Relaxed structures from a DFT study of these cases:
- a 2-atom Pd cluster on bare GaN(10-10)
- a single Pd adatom on bare GaN(10-10)
- a 3-atom Pd cluster on bare GaN(10-10)
- a 4-atom Pd cluster on bare GaN(10-10)
- a 5-atom Pd cluster on bare GaN(10-10)
- a 6-atom Pd cluster on bare GaN(10-10)

They can include metastable forms and reference structures, such as a clean host or a free molecule. Learned potentials proposed many of the starting structures, and made any amorphous part.

A slab (Ga48N48Pd5), relaxed in PBEsol with the first 48 atoms held:
101
Lattice="10.8451 0 0 -4.9375 9.0948 0 0 0 27.6" pbc="T T F"
N 8.517 0.959 2
N 0.464 2.475 2
N 3.256 3.991 2
N 6.048 5.507 2
N -2.005 7.022 2
N 0.787 8.538 2
Ga 1.319 0.9 2.248
Ga 4.111 2.416 2.248
Ga 6.903 3.932 2.248
Ga -1.15 5.448 2.248
Ga 1.642 6.964 2.248
Ga 4.434 8.479 2.248
Ga 6.825 0.746 2.797
Ga -1.228 2.262 2.797
Ga 1.564 3.778 2.797
Ga 4.356 5.293 2.797
Ga -3.697 6.809 2.797
Ga -0.904 8.325 2.797
N 3.105 0.939 2.882
N 5.898 2.455 2.882
N -2.156 3.97 2.882
N 0.637 5.486 2.882
N 3.429 7.002 2.882
N -4.624 8.518 2.882
N 7.118 0.207 4.729
N -0.935 1.723 4.729
N 1.857 3.238 4.729
N 4.649 4.754 4.729
N -3.404 6.27 4.729
N -0.612 7.786 4.729
Ga -0.011 0.02 4.779
Ga 2.781 1.536 4.779
Ga 5.573 3.052 4.779
Ga -2.48 4.567 4.779
Ga 0.312 6.083 4.779
Ga 3.105 7.599 4.779
N 1.699 0.199 5.649
Ga 8.215 1.514 5.622
N 4.491 1.715 5.649
Ga 0.162 3.03 5.622
N 7.284 3.231 5.649
Ga 2.955 4.546 5.622
N -0.77 4.747 5.649
Ga 5.747 6.062 5.622
N 2.023 6.263 5.649
Ga -2.306 7.578 5.622
N 4.815 7.778 5.649
Ga 0.486 9.093 5.622
Ga 1.396 0.757 7.514
N 8.517 0.957 7.484
Ga 4.189 2.273 7.514
N 0.464 2.472 7.489
Ga 6.979 3.786 7.519
N 3.258 3.989 7.489
Ga -1.075 5.311 7.506
N 6.05 5.506 7.484
Ga 1.716 6.825 7.506
N -2.009 7.02 7.459
Ga 4.515 8.336 7.519
N 0.791 8.54 7.459
Ga -0.931 8.373 8.334
Ga 6.795 0.77 8.367
N 3.08 0.986 8.428
Ga 9.604 2.279 8.366
N 5.874 2.484 8.431
Ga 1.559 3.786 8.368
N -2.156 3.99 8.418
Ga 4.349 5.314 8.367
N 0.636 5.487 8.412
Ga -3.701 6.848 8.367
N 3.412 7.013 8.418
N -4.636 8.553 8.431
N -0.598 7.761 10.098
N 7.149 0.182 10.21
N 7.445 6.231 10.21
N -0.912 1.707 10.287
N 1.866 3.221 10.306
Ga 8.336 4.524 10.319
N 4.649 4.726 10.287
Ga 0.311 6.086 10.277
Ga 3.157 7.6 10.319
Ga 2.822 1.461 10.369
Ga 5.587 2.993 10.369
Ga -4.907 9.071 10.369
Ga 8.124 1.641 10.894
Ga 0.078 3.177 10.943
Ga 2.877 4.697 10.943
Ga 5.69 6.207 10.894
Ga -2.249 7.543 11.075
Ga 0.484 9.027 11.075
N 1.725 0.146 11.185
N 4.522 1.665 11.186
N 7.28 3.225 11.173
N -0.805 4.787 11.204
N 2.008 6.314 11.204
N 4.821 7.778 11.173
Pd -1.165 6.122 12.837
Pd 1.084 7.343 12.837
Pd 4.637 0.771 13.151
Pd -2.527 8.658 13.151
Pd -0.646 7.848 14.701

A slab (Ga48N48Pd5), relaxed in rev-vdW-DF2 with the first 48 atoms held:
101
Lattice="10.8451 0 0 -4.9375 9.0948 0 0 0 27.6" pbc="T T F"
N 8.517 0.959 2
N 0.464 2.475 2
N 3.256 3.991 2
N 6.048 5.507 2
N -2.005 7.022 2
N 0.787 8.538 2
Ga 1.319 0.9 2.248
Ga 4.111 2.416 2.248
Ga 6.903 3.932 2.248
Ga -1.15 5.448 2.248
Ga 1.642 6.964 2.248
Ga 4.434 8.479 2.248
Ga 6.825 0.746 2.797
Ga -1.228 2.262 2.797
Ga 1.564 3.778 2.797
Ga 4.356 5.293 2.797
Ga -3.697 6.809 2.797
Ga -0.904 8.325 2.797
N 3.105 0.939 2.882
N 5.898 2.455 2.882
N -2.156 3.97 2.882
N 0.637 5.486 2.882
N 3.429 7.002 2.882
N -4.624 8.518 2.882
N 7.118 0.207 4.729
N -0.935 1.723 4.729
N 1.857 3.238 4.729
N 4.649 4.754 4.729
N -3.404 6.27 4.729
N -0.612 7.786 4.729
Ga -0.011 0.02 4.779
Ga 2.781 1.536 4.779
Ga 5.573 3.052 4.779
Ga -2.48 4.567 4.779
Ga 0.312 6.083 4.779
Ga 3.105 7.599 4.779
N 1.699 0.199 5.649
Ga 8.215 1.514 5.622
N 4.491 1.715 5.649
Ga 0.162 3.03 5.622
N 7.284 3.231 5.649
Ga 2.955 4.546 5.622
N -0.77 4.747 5.649
Ga 5.747 6.062 5.622
N 2.023 6.263 5.649
Ga -2.306 7.578 5.622
N 4.815 7.778 5.649
Ga 0.486 9.093 5.622
Ga 1.397 0.753 7.532
N 8.515 0.958 7.5
Ga 4.191 2.27 7.532
N 0.463 2.472 7.504
Ga 6.98 3.784 7.536
N 3.259 3.99 7.504
Ga -1.075 5.308 7.523
N 6.05 5.508 7.5
Ga 1.719 6.824 7.523
N -2.008 7.023 7.477
Ga 4.516 8.334 7.536
N 0.789 8.541 7.477
Ga 6.797 0.766 8.405
Ga 9.605 2.277 8.4
Ga 1.561 3.784 8.399
Ga 4.35 5.311 8.4
N 0.635 5.49 8.442
Ga -3.698 6.844 8.405
Ga -0.927 8.366 8.378
N 3.08 0.985 8.461
N 5.875 2.485 8.467
N -2.158 3.991 8.454
N 3.413 7.016 8.454
N -4.637 8.553 8.467
N -0.597 7.76 10.161
N 7.144 0.181 10.263
N -0.915 1.706 10.332
N 1.867 3.22 10.347
N 4.652 4.728 10.333
Ga 0.315 6.078 10.319
N 7.449 6.234 10.263
Ga 2.822 1.46 10.412
Ga 5.591 2.993 10.42
Ga 8.341 4.521 10.37
Ga 3.157 7.594 10.37
Ga -4.908 9.068 10.42
Ga 8.127 1.631 10.985
Ga 0.086 3.162 11.029
Ga 2.886 4.682 11.029
Ga 5.697 6.2 10.985
N 1.723 0.151 11.244
N 4.519 1.668 11.244
N 7.28 3.229 11.25
Ga -2.247 7.541 11.164
N 4.818 7.78 11.25
Ga 0.485 9.024 11.163
N -0.799 4.786 11.268
N 2.006 6.309 11.269
Pd -1.174 6.107 12.948
Pd 1.102 7.342 12.948
Pd 4.636 0.808 13.255
Pd -2.558 8.679 13.255
Pd -0.654 7.862 14.832

A slab (Ga48N48Pd6), relaxed in r2SCAN+rVV10 with the first 48 atoms held:
102
Lattice="10.8451 0 0 -4.9375 9.0948 0 0 0 27.6" pbc="T T F"
N 8.517 0.959 2
N 0.464 2.475 2
N 3.256 3.991 2
N 6.048 5.507 2
N -2.005 7.022 2
N 0.787 8.538 2
Ga 1.319 0.9 2.248
Ga 4.111 2.416 2.248
Ga 6.903 3.932 2.248
Ga -1.15 5.448 2.248
Ga 1.642 6.964 2.248
Ga 4.434 8.479 2.248
Ga 6.825 0.746 2.797
Ga -1.228 2.262 2.797
Ga 1.564 3.778 2.797
Ga 4.356 5.293 2.797
Ga -3.697 6.809 2.797
Ga -0.904 8.325 2.797
N 3.105 0.939 2.882
N 5.898 2.455 2.882
N -2.156 3.97 2.882
N 0.637 5.486 2.882
N 3.429 7.002 2.882
N -4.624 8.518 2.882
N 7.118 0.207 4.729
N -0.935 1.723 4.729
N 1.857 3.238 4.729
N 4.649 4.754 4.729
N -3.404 6.27 4.729
N -0.612 7.786 4.729
Ga -0.011 0.02 4.779
Ga 2.781 1.536 4.779
Ga 5.573 3.052 4.779
Ga -2.48 4.567 4.779
Ga 0.312 6.083 4.779
Ga 3.105 7.599 4.779
N 1.699 0.199 5.649
Ga 8.215 1.514 5.622
N 4.491 1.715 5.649
Ga 0.162 3.03 5.622
N 7.284 3.231 5.649
Ga 2.955 4.546 5.622
N -0.77 4.747 5.649
Ga 5.747 6.062 5.622
N 2.023 6.263 5.649
Ga -2.306 7.578 5.622
N 4.815 7.778 5.649
Ga 0.486 9.093 5.622
Ga 1.392 0.765 7.501
N 8.513 0.963 7.484
Ga 4.19 2.285 7.497
N 0.464 2.477 7.471
Ga 6.982 3.787 7.524
N 3.261 3.994 7.46
Ga -1.084 5.303 7.498
N 6.04 5.5 7.495
Ga 1.721 6.827 7.497
N -2.008 7.021 7.479
Ga 4.511 8.34 7.504
N 0.791 8.539 7.475
Ga 6.797 0.771 8.378
N 3.1 0.957 8.389
Ga -1.233 2.299 8.366
N 5.871 2.478 8.423
Ga 1.559 3.813 8.355
N -2.164 4.006 8.436
Ga 4.323 5.298 8.393
N 0.618 5.514 8.375
Ga 7.137 6.822 8.359
N 3.416 7.02 8.4
Ga -0.908 8.356 8.356
N -4.626 8.535 8.407
N 1.915 3.236 10.149
N 7.123 0.193 10.238
N 9.92 1.687 10.226
Ga 0.281 6.021 10.242
N -0.631 7.767 10.216
Ga 2.838 1.526 10.255
Ga 5.603 3.007 10.342
N 4.63 4.71 10.271
N -3.388 6.242 10.287
Ga 3.147 7.6 10.284
Ga 5.874 9.07 10.299
Ga -2.44 4.516 10.381
Ga 8.148 1.646 10.882
Ga 5.653 6.164 10.897
Ga -2.376 7.713 10.906
Ga 0.224 3.005 11.057
N 2.002 6.286 11.057
N 4.818 7.761 11.143
N 1.68 0.233 11.15
N 4.525 1.643 11.192
N 7.286 3.221 11.168
Ga 2.907 4.523 11.228
N -0.71 4.69 11.157
Ga 0.507 9.038 11.214
Pd 1.209 7.118 12.728
Pd 1.353 1.553 12.802
Pd 3.65 2.648 12.846
Pd 0.303 4.32 13.101
Pd 2.797 5.174 13.575
Pd 1.861 3.117 14.771

A slab (Ga48N48Pd6), relaxed in r2SCAN+rVV10 with the first 48 atoms held:
102
Lattice="10.8451 0 0 -4.9375 9.0948 0 0 0 27.6" pbc="T T F"
N 8.517 0.959 2
N 0.464 2.475 2
N 3.256 3.991 2
N 6.048 5.507 2
N -2.005 7.022 2
N 0.787 8.538 2
Ga 1.319 0.9 2.248
Ga 4.111 2.416 2.248
Ga 6.903 3.932 2.248
Ga -1.15 5.448 2.248
Ga 1.642 6.964 2.248
Ga 4.434 8.479 2.248
Ga 6.825 0.746 2.797
Ga -1.228 2.262 2.797
Ga 1.564 3.778 2.797
Ga 4.356 5.293 2.797
Ga -3.697 6.809 2.797
Ga -0.904 8.325 2.797
N 3.105 0.939 2.882
N 5.898 2.455 2.882
N -2.156 3.97 2.882
N 0.637 5.486 2.882
N 3.429 7.002 2.882
N -4.624 8.518 2.882
N 7.118 0.207 4.729
N -0.935 1.723 4.729
N 1.857 3.238 4.729
N 4.649 4.754 4.729
N -3.404 6.27 4.729
N -0.612 7.786 4.729
Ga -0.011 0.02 4.779
Ga 2.781 1.536 4.779
Ga 5.573 3.052 4.779
Ga -2.48 4.567 4.779
Ga 0.312 6.083 4.779
Ga 3.105 7.599 4.779
N 1.699 0.199 5.649
Ga 8.215 1.514 5.622
N 4.491 1.715 5.649
Ga 0.162 3.03 5.622
N 7.284 3.231 5.649
Ga 2.955 4.546 5.622
N -0.77 4.747 5.649
Ga 5.747 6.062 5.622
N 2.023 6.263 5.649
Ga -2.306 7.578 5.622
N 4.815 7.778 5.649
Ga 0.486 9.093 5.622
N 0.787 8.539 7.441
Ga 1.375 0.754 7.502
N 8.524 0.959 7.473
Ga 4.185 2.28 7.494
N 0.447 2.472 7.495
Ga 6.995 3.805 7.502
N 3.256 3.99 7.479
Ga -1.078 5.305 7.51
N 6.06 5.519 7.495
Ga 1.712 6.835 7.488
N -2.009 7.016 7.473
Ga 4.515 8.341 7.51
Ga 6.8 0.773 8.342
Ga -0.914 8.361 8.342
N 3.081 0.966 8.37
Ga 9.584 2.268 8.407
N 5.888 2.49 8.37
Ga 1.558 3.799 8.366
N -2.159 3.997 8.445
Ga 4.342 5.309 8.366
N 0.638 5.501 8.394
Ga -3.684 6.84 8.407
N 3.415 7.009 8.395
N 6.2 8.535 8.445
N 7.091 0.157 10.126
N -0.556 7.78 10.125
Ga 2.733 1.461 10.248
Ga 5.662 3.052 10.249
N 1.843 3.217 10.239
N 4.674 4.754 10.24
Ga 0.35 6.068 10.25
N 9.9 1.68 10.312
N -3.363 6.255 10.311
Ga 3.097 7.56 10.251
Ga 8.353 4.502 10.364
Ga -4.887 9.089 10.365
Ga 0.089 3.129 10.925
Ga 5.703 6.177 10.925
N 4.466 1.762 10.977
Ga 5.401 0.04 11.123
Ga 8.105 1.466 11.15
Ga -2.206 7.643 11.148
N 1.75 0.144 11.16
N 7.302 3.159 11.16
Ga 3.008 4.447 11.216
N -0.757 4.763 11.191
N 2.073 6.169 11.183
N 4.795 7.777 11.192
Pd 4.036 2.555 12.749
Pd 1.401 7.405 12.718
Pd -0.858 6.203 12.763
Pd 3.64 8.645 12.763
Pd 6.421 1.029 13.23
Pd -0.933 8.82 13.222

A slab (Ga48N48Pd6), relaxed in r2SCAN+rVV10 with the first 48 atoms held:
102
Lattice="10.8451 0 0 -4.9375 9.0948 0 0 0 27.6" pbc="T T F"
N 8.517 0.959 2
N 0.464 2.475 2
N 3.256 3.991 2
N 6.048 5.507 2
N -2.005 7.022 2
N 0.787 8.538 2
Ga 1.319 0.9 2.248
Ga 4.111 2.416 2.248
Ga 6.903 3.932 2.248
Ga -1.15 5.448 2.248
Ga 1.642 6.964 2.248
Ga 4.434 8.479 2.248
Ga 6.825 0.746 2.797
Ga -1.228 2.262 2.797
Ga 1.564 3.778 2.797
Ga 4.356 5.293 2.797
Ga -3.697 6.809 2.797
Ga -0.904 8.325 2.797
N 3.105 0.939 2.882
N 5.898 2.455 2.882
N -2.156 3.97 2.882
N 0.637 5.486 2.882
N 3.429 7.002 2.882
N -4.624 8.518 2.882
N 7.118 0.207 4.729
N -0.935 1.723 4.729
N 1.857 3.238 4.729
N 4.649 4.754 4.729
N -3.404 6.27 4.729
N -0.612 7.786 4.729
Ga -0.011 0.02 4.779
Ga 2.781 1.536 4.779
Ga 5.573 3.052 4.779
Ga -2.48 4.567 4.779
Ga 0.312 6.083 4.779
Ga 3.105 7.599 4.779
N 1.699 0.199 5.649
Ga 8.215 1.514 5.622
N 4.491 1.715 5.649
Ga 0.162 3.03 5.622
N 7.284 3.231 5.649
Ga 2.955 4.546 5.622
N -0.77 4.747 5.649
Ga 5.747 6.062 5.622
N 2.023 6.263 5.649
Ga -2.306 7.578 5.622
N 4.815 7.778 5.649
Ga 0.486 9.093 5.622
N 6.044 5.507 7.449
Ga 1.401 0.766 7.511
N 8.523 0.957 7.485
Ga 4.182 2.27 7.513
N 0.479 2.485 7.498
Ga 6.97 3.796 7.497
N 3.249 3.981 7.468
Ga -1.069 5.311 7.5
Ga 1.717 6.818 7.513
N -2 7.024 7.461
Ga 4.512 8.336 7.507
N 0.781 8.533 7.484
Ga 4.333 5.327 8.339
Ga 7.121 6.852 8.326
Ga 6.815 0.76 8.351
N 3.082 0.97 8.438
Ga -1.225 2.275 8.353
N 5.899 2.463 8.399
Ga 1.58 3.807 8.408
N 8.688 3.97 8.39
N 0.621 5.496 8.416
N 3.413 7.039 8.409
Ga -0.938 8.349 8.372
N -4.645 8.564 8.413
N 4.648 4.704 10.12
N 7.45 6.239 10.101
Ga -2.475 4.564 10.236
N -0.588 7.752 10.22
N 7.143 0.189 10.27
N -0.921 1.712 10.295
Ga 5.532 3.013 10.286
N 1.886 3.24 10.326
Ga 0.378 6.072 10.313
Ga 3.128 7.535 10.341
Ga -4.911 9.05 10.335
Ga 2.793 1.499 10.377
Ga 5.34 0.113 10.888
Ga 8.136 1.651 10.921
Ga 0.112 3.175 10.943
Ga 5.758 5.997 11.001
N 2.032 6.254 11.143
Ga -2.319 7.506 11.069
N 4.84 7.718 11.119
N 1.724 0.144 11.164
N 4.5 1.702 11.159
N 7.252 3.264 11.156
Ga 2.999 4.665 11.151
N -0.793 4.782 11.181
Pd 6.899 4.585 12.809
Pd -1.702 5.794 12.833
Pd 5.51 7.15 13.079
Pd -3.128 8.383 13.14
Pd 4.338 4.82 13.226
Pd 7.332 6.305 14.678

A slab (Ga48N48Pd6), relaxed in PBEsol with the first 48 atoms held:
102
Lattice="10.8451 0 0 -4.9375 9.0948 0 0 0 27.6" pbc="T T F"
N 8.517 0.959 2
N 0.464 2.475 2
N 3.256 3.991 2
N 6.048 5.507 2
N -2.005 7.022 2
N 0.787 8.538 2
Ga 1.319 0.9 2.248
Ga 4.111 2.416 2.248
Ga 6.903 3.932 2.248
Ga -1.15 5.448 2.248
Ga 1.642 6.964 2.248
Ga 4.434 8.479 2.248
Ga 6.825 0.746 2.797
Ga -1.228 2.262 2.797
Ga 1.564 3.778 2.797
Ga 4.356 5.293 2.797
Ga -3.697 6.809 2.797
Ga -0.904 8.325 2.797
N 3.105 0.939 2.882
N 5.898 2.455 2.882
N -2.156 3.97 2.882
N 0.637 5.486 2.882
N 3.429 7.002 2.882
N -4.624 8.518 2.882
N 7.118 0.207 4.729
N -0.935 1.723 4.729
N 1.857 3.238 4.729
N 4.649 4.754 4.729
N -3.404 6.27 4.729
N -0.612 7.786 4.729
Ga -0.011 0.02 4.779
Ga 2.781 1.536 4.779
Ga 5.573 3.052 4.779
Ga -2.48 4.567 4.779
Ga 0.312 6.083 4.779
Ga 3.105 7.599 4.779
N 1.699 0.199 5.649
Ga 8.215 1.514 5.622
N 4.491 1.715 5.649
Ga 0.162 3.03 5.622
N 7.284 3.231 5.649
Ga 2.955 4.546 5.622
N -0.77 4.747 5.649
Ga 5.747 6.062 5.622
N 2.023 6.263 5.649
Ga -2.306 7.578 5.622
N 4.815 7.778 5.649
Ga 0.486 9.093 5.622
N 0.787 8.538 7.442
Ga 1.374 0.753 7.506
N 8.527 0.96 7.474
Ga 4.184 2.28 7.497
N 0.446 2.472 7.5
Ga 6.996 3.806 7.506
N 3.256 3.991 7.485
Ga -1.077 5.304 7.516
N 6.06 5.52 7.5
Ga 1.713 6.833 7.495
N -2.011 7.015 7.474
Ga 4.514 8.34 7.516
Ga 6.802 0.774 8.343
Ga -0.916 8.36 8.343
N 3.08 0.967 8.376
Ga 9.584 2.267 8.419
N 5.888 2.492 8.376
Ga 1.558 3.797 8.375
Ga 4.343 5.309 8.375
N 0.639 5.501 8.408
Ga -3.682 6.84 8.419
N 3.415 7.008 8.408
N -2.159 3.998 8.457
N 6.199 8.535 8.457
N 7.095 0.155 10.124
N -0.556 7.777 10.124
Ga 2.729 1.457 10.259
N 9.898 1.679 10.325
Ga 5.668 3.052 10.259
N 1.843 3.216 10.257
N 4.675 4.754 10.257
Ga 0.349 6.068 10.271
N -3.36 6.256 10.325
Ga 3.098 7.56 10.271
Ga 8.353 4.502 10.379
Ga -4.886 9.09 10.379
Ga 0.083 3.131 10.941
Ga 5.706 6.183 10.941
N 4.47 1.755 10.972
Ga 5.405 0.033 11.116
N 1.751 0.143 11.178
Ga 8.101 1.458 11.168
N 7.303 3.157 11.178
Ga 3.009 4.445 11.227
N -0.763 4.765 11.223
N 2.073 6.17 11.219
Ga -2.197 7.643 11.168
N 4.796 7.783 11.223
Pd 4.078 2.477 12.75
Pd 1.396 7.417 12.721
Pd -0.84 6.202 12.762
Pd 3.633 8.63 12.762
Pd 6.427 1.021 13.217
Pd -0.92 8.809 13.216

A slab (Ga48N48Pd6), relaxed in rev-vdW-DF2 with the first 48 atoms held:
102
Lattice="10.8451 0 0 -4.9375 9.0948 0 0 0 27.6" pbc="T T F"
N 8.517 0.959 2
N 0.464 2.475 2
N 3.256 3.991 2
N 6.048 5.507 2
N -2.005 7.022 2
N 0.787 8.538 2
Ga 1.319 0.9 2.248
Ga 4.111 2.416 2.248
Ga 6.903 3.932 2.248
Ga -1.15 5.448 2.248
Ga 1.642 6.964 2.248
Ga 4.434 8.479 2.248
Ga 6.825 0.746 2.797
Ga -1.228 2.262 2.797
Ga 1.564 3.778 2.797
Ga 4.356 5.293 2.797
Ga -3.697 6.809 2.797
Ga -0.904 8.325 2.797
N 3.105 0.939 2.882
N 5.898 2.455 2.882
N -2.156 3.97 2.882
N 0.637 5.486 2.882
N 3.429 7.002 2.882
N -4.624 8.518 2.882
N 7.118 0.207 4.729
N -0.935 1.723 4.729
N 1.857 3.238 4.729
N 4.649 4.754 4.729
N -3.404 6.27 4.729
N -0.612 7.786 4.729
Ga -0.011 0.02 4.779
Ga 2.781 1.536 4.779
Ga 5.573 3.052 4.779
Ga -2.48 4.567 4.779
Ga 0.312 6.083 4.779
Ga 3.105 7.599 4.779
N 1.699 0.199 5.649
Ga 8.215 1.514 5.622
N 4.491 1.715 5.649
Ga 0.162 3.03 5.622
N 7.284 3.231 5.649
Ga 2.955 4.546 5.622
N -0.77 4.747 5.649
Ga 5.747 6.062 5.622
N 2.023 6.263 5.649
Ga -2.306 7.578 5.622
N 4.815 7.778 5.649
Ga 0.486 9.093 5.622
Ga 1.377 0.75 7.524
N 8.523 0.96 7.492
Ga 4.187 2.276 7.515
N 0.447 2.473 7.513
Ga 6.997 3.801 7.524
N 3.256 3.991 7.497
Ga -1.077 5.302 7.532
N 6.059 5.519 7.513
Ga 1.714 6.831 7.51
N -2.009 7.018 7.492
Ga 4.517 8.338 7.532
N 0.786 8.54 7.461
Ga 6.804 0.767 8.388
N 3.082 0.966 8.414
Ga 9.587 2.264 8.45
N 5.887 2.489 8.414
Ga 1.561 3.794 8.408
Ga 4.344 5.305 8.408
N 0.638 5.503 8.439
Ga -3.682 6.835 8.449
N 3.414 7.01 8.44
Ga -0.91 8.354 8.387
N -2.159 3.998 8.491
N 6.2 8.536 8.491
N 7.092 0.158 10.191
N -0.557 7.781 10.19
Ga 2.735 1.458 10.307
Ga 5.664 3.048 10.307
N 1.846 3.22 10.297
N 4.67 4.753 10.297
Ga 0.352 6.065 10.312
Ga 3.098 7.556 10.313
N 9.895 1.679 10.369
Ga 8.356 4.5 10.427
N -3.36 6.258 10.369
Ga -4.886 9.086 10.427
Ga 0.096 3.118 11.023
Ga 5.71 6.165 11.023
N 4.465 1.763 11.066
Ga 5.405 0.032 11.215
N 1.746 0.153 11.25
Ga 8.106 1.462 11.244
N 7.297 3.167 11.249
Ga -2.203 7.64 11.243
Ga 3.013 4.438 11.314
N -0.757 4.767 11.283
N 2.07 6.174 11.276
N 4.792 7.778 11.283
Pd 1.407 7.395 12.828
Pd 4.048 2.533 12.853
Pd -0.866 6.171 12.873
Pd 3.672 8.635 12.872
Pd 6.434 1.028 13.347
Pd -0.938 8.808 13.341

A slab (Ga48N48Pd6), relaxed in PBEsol with the first 48 atoms held:
102
Lattice="10.8451 0 0 -4.9375 9.0948 0 0 0 27.6" pbc="T T F"
N 8.517 0.959 2
N 0.464 2.475 2
N 3.256 3.991 2
N 6.048 5.507 2
N -2.005 7.022 2
N 0.787 8.538 2
Ga 1.319 0.9 2.248
Ga 4.111 2.416 2.248
Ga 6.903 3.932 2.248
Ga -1.15 5.448 2.248
Ga 1.642 6.964 2.248
Ga 4.434 8.479 2.248
Ga 6.825 0.746 2.797
Ga -1.228 2.262 2.797
Ga 1.564 3.778 2.797
Ga 4.356 5.293 2.797
Ga -3.697 6.809 2.797
Ga -0.904 8.325 2.797
N 3.105 0.939 2.882
N 5.898 2.455 2.882
N -2.156 3.97 2.882
N 0.637 5.486 2.882
N 3.429 7.002 2.882
N -4.624 8.518 2.882
N 7.118 0.207 4.729
N -0.935 1.723 4.729
N 1.857 3.238 4.729
N 4.649 4.754 4.729
N -3.404 6.27 4.729
N -0.612 7.786 4.729
Ga -0.011 0.02 4.779
Ga 2.781 1.536 4.779
Ga 5.573 3.052 4.779
Ga -2.48 4.567 4.779
Ga 0.312 6.083 4.779
Ga 3.105 7.599 4.779
N 1.699 0.199 5.649
Ga 8.215 1.514 5.622
N 4.491 1.715 5.649
Ga 0.162 3.03 5.622
N 7.284 3.231 5.649
Ga 2.955 4.546 5.622
N -0.77 4.747 5.649
Ga 5.747 6.062 5.622
N 2.023 6.263 5.649
Ga -2.306 7.578 5.622
N 4.815 7.778 5.649
Ga 0.486 9.093 5.622
N 6.043 5.506 7.449
Ga 1.399 0.767 7.516
N 8.523 0.958 7.489
Ga 4.182 2.269 7.519
N 0.478 2.486 7.503
Ga 6.971 3.795 7.502
N 3.247 3.981 7.471
Ga -1.07 5.309 7.505
Ga 1.717 6.818 7.518
N -1.999 7.024 7.462
Ga 4.512 8.338 7.511
N 0.781 8.534 7.487
Ga 4.331 5.327 8.341
Ga 7.12 6.854 8.324
Ga 6.816 0.76 8.36
N 3.078 0.97 8.45
Ga -1.224 2.274 8.365
N 5.899 2.464 8.408
Ga 1.58 3.805 8.419
N 8.687 3.97 8.403
N 0.619 5.495 8.426
N 3.413 7.041 8.419
Ga -0.938 8.35 8.377
N -4.647 8.567 8.428
N 4.645 4.701 10.121
N 7.449 6.239 10.097
N -0.587 7.752 10.226
N 7.146 0.19 10.282
N -0.921 1.714 10.312
Ga 5.527 3.011 10.297
N 1.886 3.243 10.342
Ga -2.478 4.565 10.252
Ga 0.381 6.073 10.324
Ga 2.791 1.5 10.392
Ga 3.13 7.534 10.355
Ga -4.91 9.048 10.356
Ga 5.338 0.118 10.891
Ga 8.132 1.657 10.938
Ga 0.109 3.183 10.96
Ga 5.76 5.99 11
Ga -2.32 7.501 11.066
N 4.84 7.715 11.15
N 1.726 0.144 11.198
N 4.496 1.704 11.182
N 7.24 3.271 11.187
Ga 3.003 4.67 11.17
N -0.797 4.794 11.21
N 2.031 6.259 11.166
Pd 6.899 4.583 12.807
Pd -1.714 5.787 12.828
Pd 5.514 7.142 13.077
Pd -3.129 8.363 13.139
Pd 4.355 4.827 13.235
Pd 7.331 6.298 14.673

A slab (Ga48N48Pd6), relaxed in rev-vdW-DF2 with the first 48 atoms held:
102
Lattice="10.8451 0 0 -4.9375 9.0948 0 0 0 27.6" pbc="T T F"
N 8.517 0.959 2
N 0.464 2.475 2
N 3.256 3.991 2
N 6.048 5.507 2
N -2.005 7.022 2
N 0.787 8.538 2
Ga 1.319 0.9 2.248
Ga 4.111 2.416 2.248
Ga 6.903 3.932 2.248
Ga -1.15 5.448 2.248
Ga 1.642 6.964 2.248
Ga 4.434 8.479 2.248
Ga 6.825 0.746 2.797
Ga -1.228 2.262 2.797
Ga 1.564 3.778 2.797
Ga 4.356 5.293 2.797
Ga -3.697 6.809 2.797
Ga -0.904 8.325 2.797
N 3.105 0.939 2.882
N 5.898 2.455 2.882
N -2.156 3.97 2.882
N 0.637 5.486 2.882
N 3.429 7.002 2.882
N -4.624 8.518 2.882
N 7.118 0.207 4.729
N -0.935 1.723 4.729
N 1.857 3.238 4.729
N 4.649 4.754 4.729
N -3.404 6.27 4.729
N -0.612 7.786 4.729
Ga -0.011 0.02 4.779
Ga 2.781 1.536 4.779
Ga 5.573 3.052 4.779
Ga -2.48 4.567 4.779
Ga 0.312 6.083 4.779
Ga 3.105 7.599 4.779
N 1.699 0.199 5.649
Ga 8.215 1.514 5.622
N 4.491 1.715 5.649
Ga 0.162 3.03 5.622
N 7.284 3.231 5.649
Ga 2.955 4.546 5.622
N -0.77 4.747 5.649
Ga 5.747 6.062 5.622
N 2.023 6.263 5.649
Ga -2.306 7.578 5.622
N 4.815 7.778 5.649
Ga 0.486 9.093 5.622
Ga 1.402 0.762 7.535
N 8.523 0.958 7.503
Ga 4.183 2.266 7.536
N 0.479 2.485 7.517
Ga 6.972 3.792 7.519
N 3.249 3.983 7.487
Ga -1.067 5.307 7.522
N 6.043 5.508 7.467
Ga 1.719 6.815 7.536
N -2 7.025 7.479
Ga 4.513 8.332 7.53
N 0.78 8.535 7.502
Ga 6.818 0.756 8.394
Ga -1.222 2.27 8.396
N 5.898 2.465 8.445
N 8.688 3.97 8.433
Ga 4.336 5.321 8.383
Ga 7.124 6.847 8.368
Ga -0.935 8.346 8.414
N 3.08 0.971 8.486
Ga 1.582 3.801 8.452
N 0.62 5.496 8.461
N 3.413 7.04 8.456
N -4.646 8.564 8.462
N 4.646 4.706 10.182
N 7.452 6.239 10.159
N 7.145 0.189 10.326
Ga 5.53 3.007 10.346
Ga -2.473 4.557 10.293
N -0.591 7.751 10.276
Ga 2.795 1.498 10.445
N -0.92 1.712 10.355
N 1.889 3.243 10.387
Ga 0.382 6.068 10.372
Ga 3.13 7.531 10.406
Ga -4.91 9.045 10.402
Ga 5.343 0.106 10.982
Ga 8.14 1.643 11.023
Ga 0.117 3.168 11.045
Ga 5.764 5.989 11.087
N 7.246 3.27 11.249
N 2.025 6.263 11.239
Ga -2.316 7.498 11.156
N 4.84 7.717 11.215
N 1.722 0.146 11.26
N 4.498 1.705 11.258
Ga 3.002 4.663 11.252
N -0.797 4.788 11.272
Pd 6.904 4.571 12.909
Pd -1.685 5.786 12.936
Pd 5.492 7.152 13.185
Pd -3.13 8.4 13.243
Pd 4.33 4.794 13.351
Pd 7.337 6.308 14.789
